Relaxed structures: I41/a ZrGeO4(001) on Pa-3 MgTe2(100)

2 cells of ZrGeO4(001) on 1 of MgTe2(100), with [110] along [010]; the film is strained by +2.3% and +2.3% in the plane and −1.8% along its normal. The learned potential PET-MAD placed the film on the substrate, for up to three pairs of terminations. DFT then relaxed up to 6 Å on each side of the interface, with the rest of the substrate held and the rest of the film rigid, and the same atoms of each slab alone.

The interface (14 Ge, 14 Mg, 56 O, 28 Te and 14 Zr atoms), relaxed in r2SCAN+rVV10:
126
Lattice="7.0431 0 0 0 7.0431 0 0 0 56" pbc="T T F"
Te 6.22 2.591 7.136
Te 4.353 6.107 7.139
Mg 3.66 3.488 8.211
Mg 6.907 7.017 8.215
Te 2.725 0.717 8.666
Te 0.804 4.244 8.665
Te 6.217 0.832 10.803
Te 4.345 4.352 10.8
Mg 3.476 0.029 11.486
Mg 0.043 3.551 11.484
Te 2.724 2.724 12.325
Te 0.797 6.246 12.325
Te 6.246 2.724 14.251
Te 4.319 6.246 14.251
Mg 0 0 15.049
Mg 3.522 3.522 15.049
Te 2.724 0.797 15.846
Te 0.797 4.319 15.846
Te 6.246 0.797 17.773
Te 4.319 4.319 17.773
Mg 3.522 0 18.57
Mg 0 3.522 18.57
Te 2.724 2.724 19.368
Te 0.797 6.246 19.368
Te 6.246 2.724 21.294
Te 4.319 6.246 21.294
Mg 0 0 22.092
Mg 3.522 3.522 22.092
Te 2.724 0.797 22.889
Te 0.797 4.319 22.889
Te 6.246 0.797 24.816
Te 4.319 4.319 24.816
Mg 0.034 3.505 25.606
Mg 3.49 7.028 25.606
Te 2.797 2.726 26.474
Te 0.723 6.26 26.48
Te 4.339 6.183 28.404
Te 6.282 2.633 28.465
Mg 3.692 3.451 29.402
Mg 6.878 6.997 29.474
Te 0.978 4.471 29.57
Te 2.613 0.861 29.691
O 3.742 3.192 31.45
O 6.994 6.68 31.511
O 0.445 2.627 31.763
O 4.111 6.224 31.767
Ge 0.206 1.065 32.504
Zr 3.73 1.052 32.516
Zr 0.28 4.55 32.513
Ge 3.823 4.642 32.451
O 2.209 4.918 33.226
O 1.801 0.737 33.294
O 5.67 1.407 33.309
O 5.366 4.289 33.311
O 3.51 2.567 34.188
O 0.01 6.099 34.2
O 0.456 3.213 34.287
O 3.949 6.729 34.296
Ge 2.004 2.863 35.088
Zr 5.513 2.865 35.063
Zr 1.992 6.388 35.073
Ge 5.519 6.387 35.073
O 5.872 0.878 35.922
O 1.648 1.326 35.921
O 2.356 4.406 35.913
O 5.17 4.852 35.919
O 4.109 2.624 36.812
O 6.902 3.096 36.81
O 0.587 6.145 36.812
O 3.381 6.617 36.81
Zr 0.222 1.1 37.668
Ge 3.745 1.099 37.667
Ge 0.223 4.62 37.667
Zr 3.744 4.621 37.668
O 5.268 0.728 38.522
O 2.22 1.46 38.523
O 1.746 4.25 38.522
O 5.741 4.982 38.523
O 7.028 2.492 39.403
O 3.981 3.219 39.4
O 3.507 6.014 39.403
O 0.459 6.741 39.4
Zr 1.984 2.859 40.258
Ge 5.504 2.858 40.26
Ge 1.982 6.38 40.26
Zr 5.505 6.381 40.258
O 2.348 0.862 41.113
O 5.142 1.334 41.116
O 5.87 4.383 41.113
O 1.62 4.855 41.116
O 0.587 2.624 41.994
O 3.381 3.096 41.993
O 4.109 6.145 41.994
O 6.902 6.617 41.993
Ge 0.223 1.099 42.85
Ge 3.745 4.62 42.85
Zr 3.744 1.1 42.85
Zr 0.222 4.621 42.85
O 1.746 0.728 43.705
O 5.741 1.46 43.706
O 5.268 4.25 43.705
O 2.22 4.982 43.706
O 3.524 2.497 44.61
O 0.442 3.213 44.607
O 0.002 6.018 44.61
O 3.964 6.735 44.607
Ge 1.982 2.856 45.445
Ge 5.503 6.378 45.445
Zr 5.504 2.857 45.453
Zr 1.982 6.379 45.453
O 5.863 0.889 46.242
O 1.627 1.302 46.245
O 2.341 4.411 46.242
O 5.148 4.824 46.245
O 4.019 2.644 47.275
O 6.994 3.068 47.275
O 0.497 6.166 47.275
O 3.472 6.59 47.275
Zr 0.222 1.095 47.953
Zr 3.743 4.616 47.953
Ge 3.744 1.096 48.181
Ge 0.222 4.617 48.181
O 5.383 0.955 48.883
O 2.105 1.235 48.883
O 1.861 4.477 48.883
O 5.627 4.756 48.883

The strained slab of I41/a ZrGeO4(001) alone (14 Ge, 56 O and 14 Zr atoms), relaxed in r2SCAN+rVV10:
84
Lattice="7.0431 0 0 0 7.0431 0 0 0 30.72" pbc="T T F"
O 0.362 2.765 6.736
O 3.599 3.009 6.736
O 3.884 6.287 6.736
O 0.077 6.531 6.736
Ge 0.22 1.127 7.435
Ge 3.742 4.648 7.435
Zr 3.742 1.126 7.656
Zr 0.22 4.648 7.656
O 1.766 0.854 8.343
O 5.717 1.399 8.342
O 5.287 4.376 8.343
O 2.196 4.92 8.342
O 3.535 2.528 9.374
O 0.425 3.247 9.374
O 0.014 6.049 9.374
O 3.947 6.769 9.374
Ge 1.98 2.888 10.173
Zr 5.502 2.888 10.163
Zr 1.98 6.409 10.163
Ge 5.502 6.409 10.173
O 5.86 0.906 11.009
O 1.622 1.348 11.009
O 2.338 4.428 11.009
O 5.144 4.869 11.009
O 4.106 2.651 11.913
O 6.899 3.123 11.911
O 0.584 6.173 11.913
O 3.378 6.645 11.911
Zr 0.219 1.127 12.769
Ge 3.741 1.126 12.769
Ge 0.22 4.648 12.769
Zr 3.74 4.649 12.769
O 5.265 0.755 13.624
O 2.216 1.488 13.625
O 1.743 4.277 13.624
O 5.738 5.009 13.625
O 7.025 2.52 14.504
O 3.977 3.247 14.502
O 3.504 6.041 14.504
O 0.456 6.768 14.502
Zr 1.98 2.887 15.36
Ge 5.501 2.886 15.361
Ge 1.979 6.408 15.361
Zr 5.502 6.408 15.36
O 2.345 0.89 16.214
O 5.138 1.361 16.217
O 5.867 4.411 16.214
O 1.617 4.883 16.217
O 0.584 2.651 17.096
O 3.378 3.123 17.094
O 4.106 6.173 17.096
O 6.899 6.645 17.094
Ge 0.22 1.126 17.951
Zr 3.74 1.127 17.952
Zr 0.219 4.649 17.952
Ge 3.741 4.648 17.951
O 1.743 0.755 18.806
O 5.738 1.488 18.808
O 5.265 4.277 18.806
O 2.216 5.009 18.808
O 3.52 2.525 19.712
O 0.439 3.241 19.709
O 7.042 6.046 19.712
O 3.961 6.763 19.709
Ge 1.978 2.884 20.547
Ge 5.5 6.405 20.547
Zr 5.501 2.885 20.555
Zr 1.979 6.407 20.555
O 5.86 0.917 21.344
O 1.624 1.33 21.346
O 2.338 4.439 21.344
O 5.145 4.851 21.346
O 4.016 2.672 22.376
O 6.991 3.096 22.376
O 0.494 6.193 22.376
O 3.469 6.618 22.376
Zr 0.218 1.122 23.054
Zr 3.74 4.644 23.054
Ge 3.74 1.123 23.282
Ge 0.219 4.645 23.282
O 5.38 0.983 23.984
O 2.102 1.262 23.984
O 1.858 4.504 23.984
O 5.623 4.784 23.984
